Relaxed surfaces of Li4Se2CsKS (P4/nmm)

Miller indices refer to the conventional cell with roughly a = 4.3 Å, c = 21.7 Å. A slab's termination, or an adsorbate's site, needn't be the most stable one. Unless it was free, the lattice is the bulk crystal's, which may come from another functional.

A (001) slab (2 Cs, 2 K, 8 Li, 2 S and 4 Se atoms), relaxed in r2SCAN with the first 9 atoms held:
18
Lattice="4.3459 0 0 0 4.3459 0 0 0 35.7258" pbc="T T F"
Se 3.259 3.259 12.589
Cs 1.086 1.086 14.125
K 3.259 3.259 16.878
Se 1.086 1.086 18.011
Li 3.259 1.086 19.469
Li 1.086 3.259 19.469
S 3.259 3.259 20.831
Li 3.259 1.086 22.207
Li 1.086 3.259 22.207
Cs 3.259 3.259 8.113
Se 1.086 1.086 9.715
Li 3.259 1.086 11.149
Li 1.086 3.259 11.149
S 1.086 1.086 23.589
Li 3.259 1.086 24.956
Li 1.086 3.259 24.956
Se 3.259 3.259 26.425
K 1.086 1.086 27.514

A (001) slab (4 Cs, 4 K, 16 Li, 4 S and 8 Se atoms), relaxed in r2SCAN with the first 20 atoms held:
36
Lattice="4.3459 0 0 0 4.3459 0 0 0 57.825" pbc="T T F"
K 3.259 3.259 16.878
Se 1.086 1.086 18.011
Li 3.259 1.086 19.469
Li 1.086 3.259 19.469
S 3.259 3.259 20.831
Li 3.259 1.086 22.207
Li 1.086 3.259 22.207
S 1.086 1.086 23.583
Li 3.259 1.086 24.945
Li 1.086 3.259 24.945
Se 3.259 3.259 26.403
K 1.086 1.086 27.536
Cs 3.259 3.259 30.289
Se 1.086 1.086 31.825
Li 3.259 1.086 33.257
Li 1.086 3.259 33.257
Se 3.259 3.259 34.688
Cs 1.086 1.086 36.224
K 3.259 3.259 38.977
Se 1.086 1.086 40.11
Cs 3.259 3.259 8.157
Se 1.086 1.086 9.761
Li 3.259 1.086 11.198
Li 1.086 3.259 11.198
Se 3.259 3.259 12.634
Cs 1.086 1.086 14.193
Li 3.259 1.086 41.574
Li 1.086 3.259 41.574
S 3.259 3.259 42.942
Li 3.259 1.086 44.326
Li 1.086 3.259 44.326
S 1.086 1.086 45.711
Li 3.259 1.086 47.075
Li 1.086 3.259 47.075
Se 3.259 3.259 48.541
K 1.086 1.086 49.628
